Relaxed structures from a DFT study of SiF2CH3 adsorbed on Ni-terminated δ-Ni2Si(100) (axes b < a < c)

They can include metastable forms and reference structures, such as a clean host or a free molecule. Learned potentials proposed many of the starting structures, and made any amorphous part.

A slab (CF2H3Ni48Si25), relaxed in rev-vdW-DF2 with the first 32 atoms held:
79
Lattice="10.2355 0 0 -0.551 10.2207 0 0 0 25" pbc="T T F"
Ni 0.311 1.679 6
Ni 7.85 4.234 6
Ni 5.154 6.789 6
Ni 2.457 9.344 6
Ni 4.737 0.949 6.646
Ni 2.041 3.504 6.646
Ni 9.58 6.059 6.646
Ni 6.883 8.614 6.646
Si 9.008 0.055 6.872
Si 6.311 2.61 6.872
Si 3.615 5.165 6.872
Si 0.918 7.72 6.872
Si 2.542 1.332 7.232
Si -0.155 3.887 7.232
Si 7.384 6.443 7.232
Si 4.687 8.998 7.232
Ni 8.507 2.226 7.459
Ni 5.81 4.782 7.459
Ni 3.114 7.337 7.459
Ni 0.417 9.892 7.459
Ni 6.777 0.401 8.104
Ni 4.081 2.956 8.104
Ni 1.384 5.511 8.104
Ni 8.923 8.067 8.104
Ni 0.762 2.154 8.508
Ni 8.3 4.709 8.508
Ni 5.604 7.264 8.508
Ni 2.907 9.819 8.508
Ni 9.268 0.329 9.154
Ni 6.571 2.884 9.154
Ni 3.874 5.439 9.154
Ni 1.178 7.994 9.154
Si 4.993 1.226 9.333
Si 7.146 8.884 9.333
Si 2.293 3.782 9.358
Si 9.844 6.327 9.361
Si 8.741 2.473 9.765
Si 6.035 5.031 9.784
Si 3.342 7.578 9.789
Si 0.653 10.129 9.786
Ni 2.774 1.582 9.932
Ni 7.621 6.688 9.934
Ni 4.933 9.257 9.91
Ni 0.076 4.13 9.954
Ni 4.48 3.414 10.529
Ni 1.804 5.955 10.541
Ni 9.358 8.489 10.531
Ni 7.227 0.876 10.585
Ni 0.309 1.699 11.037
Ni 7.871 4.231 11.036
Ni 5.195 6.856 11.043
Ni 2.521 9.388 11.042
Ni 4.732 0.926 11.565
Ni 2.002 3.458 11.59
Ni 9.534 6.014 11.594
Ni 6.862 8.612 11.566
Si 6.248 2.563 12.163
Ni 5.763 4.777 12.199
Ni 3.088 7.31 12.222
Si 4.684 8.994 12.246
Ni 0.415 9.843 12.199
Si 8.414 10.215 12.171
Si 2.531 1.307 12.265
Si -0.185 3.847 12.297
Si 3.524 5.087 12.286
Si 7.357 6.433 12.265
Si 0.844 7.622 12.282
Ni 8.474 2.195 12.381
Ni 4.059 2.913 12.883
Ni 1.337 5.46 12.902
Ni 8.881 8.042 12.884
Ni 6.746 0.372 12.968
Si 8.359 2.063 14.603
F 7.283 0.883 15.098
H 6.849 3.922 15.226
F 9.741 1.535 15.256
H 8.559 4.398 15.391
C 7.841 3.58 15.555
H 7.804 3.348 16.631

A slab (CF2H3Ni48Si25), relaxed in rev-vdW-DF2 with the first 32 atoms held:
79
Lattice="10.2355 0 0 -0.551 10.2207 0 0 0 25" pbc="T T F"
Ni 0.311 1.679 6
Ni 7.85 4.234 6
Ni 5.154 6.789 6
Ni 2.457 9.344 6
Ni 4.737 0.949 6.646
Ni 2.041 3.504 6.646
Ni 9.58 6.059 6.646
Ni 6.883 8.614 6.646
Si 9.008 0.055 6.872
Si 6.311 2.61 6.872
Si 3.615 5.165 6.872
Si 0.918 7.72 6.872
Si 2.542 1.332 7.232
Si -0.155 3.887 7.232
Si 7.384 6.443 7.232
Si 4.687 8.998 7.232
Ni 8.507 2.226 7.459
Ni 5.81 4.782 7.459
Ni 3.114 7.337 7.459
Ni 0.417 9.892 7.459
Ni 6.777 0.401 8.104
Ni 4.081 2.956 8.104
Ni 1.384 5.511 8.104
Ni 8.923 8.067 8.104
Ni 0.762 2.154 8.508
Ni 8.3 4.709 8.508
Ni 5.604 7.264 8.508
Ni 2.907 9.819 8.508
Ni 9.268 0.329 9.154
Ni 6.571 2.884 9.154
Ni 3.874 5.439 9.154
Ni 1.178 7.994 9.154
Si 2.296 3.779 9.329
Si 9.84 6.332 9.341
Si 7.144 8.884 9.324
Si 4.999 1.228 9.396
Si 8.733 2.465 9.779
Si 6.039 5.024 9.775
Si 3.339 7.577 9.783
Si 0.649 10.131 9.781
Ni 2.786 1.579 9.931
Ni 0.079 4.135 9.925
Ni 7.621 6.691 9.926
Ni 4.921 9.256 9.92
Ni 1.804 5.959 10.538
Ni 9.354 8.508 10.533
Ni 7.186 0.836 10.585
Ni 4.492 3.402 10.559
Ni 0.349 1.715 11.036
Ni 7.895 4.283 11.038
Ni 5.192 6.83 11.031
Ni 2.491 9.375 11.036
Ni 2.02 3.499 11.562
Ni 9.566 6.044 11.571
Ni 6.879 8.6 11.556
Ni 4.688 0.89 11.702
Si 6.287 2.591 12.042
Si 2.468 1.345 12.226
Ni 8.501 2.202 12.214
Ni 5.784 4.78 12.208
Ni 3.085 7.307 12.228
Si 4.706 8.912 12.206
Ni 0.4 9.859 12.23
Si 8.412 10.205 12.194
Si -0.167 3.879 12.257
Si 3.54 5.103 12.253
Si 7.377 6.435 12.258
Si 0.855 7.648 12.288
Ni 4.054 2.929 12.914
Ni 1.344 5.477 12.905
Ni 8.894 8.032 12.892
Ni 6.743 0.373 12.977
Si 4.906 0.925 14.216
H 7.467 0.179 14.721
F 3.254 10.118 14.801
F 4.452 2.321 15.008
C 6.511 0.523 15.203
H 6.784 1.417 15.777
H 5.677 9.915 15.868

A slab (CF2H3Ni48Si25), relaxed in rev-vdW-DF2 with the first 32 atoms held:
79
Lattice="10.2355 0 0 -0.551 10.2207 0 0 0 25" pbc="T T F"
Ni 0.311 1.679 6
Ni 7.85 4.234 6
Ni 5.154 6.789 6
Ni 2.457 9.344 6
Ni 4.737 0.949 6.646
Ni 2.041 3.504 6.646
Ni 9.58 6.059 6.646
Ni 6.883 8.614 6.646
Si 9.008 0.055 6.872
Si 6.311 2.61 6.872
Si 3.615 5.165 6.872
Si 0.918 7.72 6.872
Si 2.542 1.332 7.232
Si -0.155 3.887 7.232
Si 7.384 6.443 7.232
Si 4.687 8.998 7.232
Ni 8.507 2.226 7.459
Ni 5.81 4.782 7.459
Ni 3.114 7.337 7.459
Ni 0.417 9.892 7.459
Ni 6.777 0.401 8.104
Ni 4.081 2.956 8.104
Ni 1.384 5.511 8.104
Ni 8.923 8.067 8.104
Ni 0.762 2.154 8.508
Ni 8.3 4.709 8.508
Ni 5.604 7.264 8.508
Ni 2.907 9.819 8.508
Ni 9.268 0.329 9.154
Ni 6.571 2.884 9.154
Ni 3.874 5.439 9.154
Ni 1.178 7.994 9.154
Si 4.991 1.228 9.329
Si 7.149 8.883 9.329
Si 2.292 3.782 9.356
Si 9.844 6.325 9.356
Si 8.738 2.471 9.763
Si 6.036 5.032 9.784
Si 3.342 7.578 9.788
Si 0.655 10.131 9.784
Ni 2.774 1.583 9.934
Ni 7.623 6.688 9.933
Ni 4.934 9.258 9.898
Ni 0.075 4.13 9.954
Ni 4.477 3.418 10.528
Ni 1.806 5.957 10.544
Ni 9.363 8.488 10.528
Ni 7.213 0.861 10.597
Ni 0.309 1.697 11.043
Ni 7.868 4.233 11.043
Ni 5.199 6.862 11.042
Ni 2.528 9.393 11.042
Ni 4.74 0.932 11.565
Ni 1.997 3.461 11.589
Ni 9.539 6.013 11.589
Ni 6.867 8.616 11.563
Si 6.244 2.58 12.146
Si 8.431 10.207 12.144
Ni 5.757 4.788 12.202
Ni 3.095 7.317 12.229
Si 4.692 9.002 12.216
Ni 0.427 9.839 12.201
Si 2.532 1.311 12.265
Ni 8.468 2.186 12.344
Si -0.193 3.847 12.303
Si 3.517 5.091 12.276
Si 7.363 6.432 12.264
Si 0.849 7.618 12.276
Ni 4.055 2.92 12.879
Ni 1.333 5.458 12.906
Ni 8.888 8.039 12.878
Ni 6.779 0.402 13.016
Si 8.133 1.829 14.543
H 5.705 10.087 14.701
F 9.55 1.467 15.235
F 7.692 3.222 15.238
C 6.928 0.553 15.3
H 6.222 1.116 15.928
H 6.974 10.085 15.913

A slab (CF2H3Ni48Si25), relaxed in rev-vdW-DF2 with the first 32 atoms held:
79
Lattice="10.2355 0 0 -0.551 10.2207 0 0 0 25" pbc="T T F"
Ni 0.311 1.679 6
Ni 7.85 4.234 6
Ni 5.154 6.789 6
Ni 2.457 9.344 6
Ni 4.737 0.949 6.646
Ni 2.041 3.504 6.646
Ni 9.58 6.059 6.646
Ni 6.883 8.614 6.646
Si 9.008 0.055 6.872
Si 6.311 2.61 6.872
Si 3.615 5.165 6.872
Si 0.918 7.72 6.872
Si 2.542 1.332 7.232
Si -0.155 3.887 7.232
Si 7.384 6.443 7.232
Si 4.687 8.998 7.232
Ni 8.507 2.226 7.459
Ni 5.81 4.782 7.459
Ni 3.114 7.337 7.459
Ni 0.417 9.892 7.459
Ni 6.777 0.401 8.104
Ni 4.081 2.956 8.104
Ni 1.384 5.511 8.104
Ni 8.923 8.067 8.104
Ni 0.762 2.154 8.508
Ni 8.3 4.709 8.508
Ni 5.604 7.264 8.508
Ni 2.907 9.819 8.508
Ni 9.268 0.329 9.154
Ni 6.571 2.884 9.154
Ni 3.874 5.439 9.154
Ni 1.178 7.994 9.154
Si 4.992 1.22 9.301
Si 9.84 6.333 9.347
Si 7.148 8.885 9.343
Si 2.297 3.78 9.351
Si 8.731 2.46 9.788
Si 6.034 5.02 9.794
Si 3.336 7.569 9.794
Si 0.641 10.129 9.791
Ni 2.771 1.576 9.929
Ni 0.076 4.131 9.929
Ni 7.62 6.69 9.927
Ni 4.923 9.239 9.9
Ni 4.481 3.397 10.521
Ni 1.793 5.95 10.539
Ni 9.34 8.51 10.545
Ni 7.195 0.82 10.57
Ni 0.351 1.726 11.042
Ni 7.882 4.276 11.045
Ni 5.199 6.831 11.036
Ni 2.485 9.369 11.063
Ni 4.719 0.908 11.506
Ni 2.036 3.476 11.582
Ni 9.557 6.036 11.576
Ni 6.856 8.598 11.579
Si 6.25 2.558 12.133
Ni 8.485 2.198 12.213
Ni 5.772 4.764 12.23
Ni 3.091 7.278 12.22
Si 4.667 8.96 12.211
Ni 0.378 9.872 12.224
Si 2.531 1.309 12.256
Si -0.169 3.87 12.253
Si 3.539 5.057 12.34
Si 7.365 6.427 12.258
Si 0.855 7.653 12.277
Si 8.37 10.198 12.301
Ni 6.711 0.375 12.95
Ni 4.099 2.846 12.907
Ni 1.338 5.471 12.906
Ni 8.886 8.023 12.903
F 5.931 0.951 14.868
Si 4.642 2.039 14.914
H 3.056 0.198 15.362
C 3.362 1.106 15.903
F 5.251 3.178 15.887
H 2.47 1.73 16.057
H 3.772 0.82 16.884
